Relaxed surfaces of Co4Ga3Ge (R-3m)

Miller indices refer to the conventional cell with roughly a = 4.1 Å, c = 20.3 Å. A slab's termination, or an adsorbate's site, needn't be the most stable one. Unless it was free, the lattice is the bulk crystal's, which may come from another functional.

A (11-20) slab (24 Co, 18 Ga and 6 Ge atoms), relaxed in r2SCAN:
48
Lattice="6.9324 0 0 -2.1024 6.6064 0 0 0 24.2507" pbc="T T F"
Ga 4.721 1.626 6.844
Ga 0.109 4.98 6.844
Ga 0 0 6.903
Co 0.107 2.504 7.015
Ge 2.415 3.303 6.954
Co 4.723 4.102 7.015
Co 2.36 0.854 7.074
Co 2.47 5.753 7.074
Ge 3.466 0 9.042
Ga 1.152 1.645 9.043
Ga -1.051 3.303 9.023
Ga 3.678 4.961 9.043
Co 5.76 0.81 9.099
Co 3.506 2.461 9.121
Co 1.324 4.146 9.121
Co -0.93 5.797 9.099
Ga 0 0 11.104
Co 2.375 0.837 11.122
Ga 4.725 1.668 11.107
Co 0.118 2.491 11.109
Ge 2.415 3.303 11.105
Co 4.712 4.115 11.109
Ga 0.105 4.938 11.107
Co 2.455 5.77 11.122
Ge 3.466 0 13.145
Co 5.763 0.812 13.141
Ga 1.156 1.635 13.144
Co 3.506 2.466 13.129
Ga -1.051 3.303 13.147
Co 1.324 4.14 13.129
Ga 3.674 4.971 13.144
Co -0.933 5.794 13.141
Co 2.375 0.843 15.13
Co 2.455 5.764 15.13
Ga 0 0 15.228
Ga 4.729 1.658 15.208
Co 0.121 2.493 15.152
Ge 2.415 3.303 15.209
Co 4.709 4.113 15.152
Ga 0.101 4.948 15.208
Co 5.774 0.799 17.235
Co 3.521 2.449 17.177
Co 1.309 4.157 17.177
Co -0.944 5.807 17.236
Ge 3.466 0 17.297
Ga -1.051 3.303 17.347
Ga 1.16 1.677 17.406
Ga 3.67 4.929 17.406

A (11-20) slab with C added as an adsorbate (1 C, 24 Co, 18 Ga and 6 Ge atoms), relaxed in r2SCAN with the first 24 atoms held:
49
Lattice="6.9324 0 0 -2.1024 6.6064 0 0 0 24.2507" pbc="T T F"
Ga 4.721 1.626 5.594
Ga 0.109 4.98 5.594
Ga 0 0 5.653
Ge 2.415 3.303 5.704
Co 2.36 0.854 5.824
Co 0.107 2.504 5.765
Co 4.723 4.102 5.765
Co 2.47 5.753 5.824
Ge 3.466 0 7.792
Co 5.76 0.81 7.849
Ga 1.152 1.645 7.793
Ga -1.051 3.303 7.773
Ga 3.678 4.961 7.793
Co -0.93 5.797 7.849
Co 3.506 2.461 7.871
Co 1.324 4.146 7.871
Ga 0 0 9.854
Co 2.375 0.837 9.872
Ga 4.725 1.668 9.857
Co 0.118 2.491 9.859
Ge 2.415 3.303 9.855
Co 4.712 4.115 9.859
Ga 0.105 4.938 9.857
Co 2.455 5.77 9.872
Ge 3.467 0 11.905
Co 5.757 0.81 11.886
Ga 1.155 1.638 11.909
Co 3.502 2.468 11.873
Ga -1.051 3.304 11.911
Co 1.329 4.14 11.874
Ga 3.677 4.969 11.909
Co -0.926 5.797 11.886
Ga 0.001 0.001 13.924
Co 2.36 0.832 13.948
Ga 4.71 1.671 13.919
Ge 2.416 3.304 13.945
Ga 0.122 4.937 13.919
Co 2.472 5.777 13.949
Co 0.117 2.475 13.975
Co 4.715 4.134 13.976
Co 3.558 2.415 15.937
Co 1.276 4.195 15.937
Co 5.813 0.796 16.004
Co -0.979 5.815 16.005
Ge 3.468 0.002 16.102
Ga -1.049 3.305 16.126
Ga 1.235 1.768 16.201
Ga 3.599 4.842 16.203
C 0 0 17.053
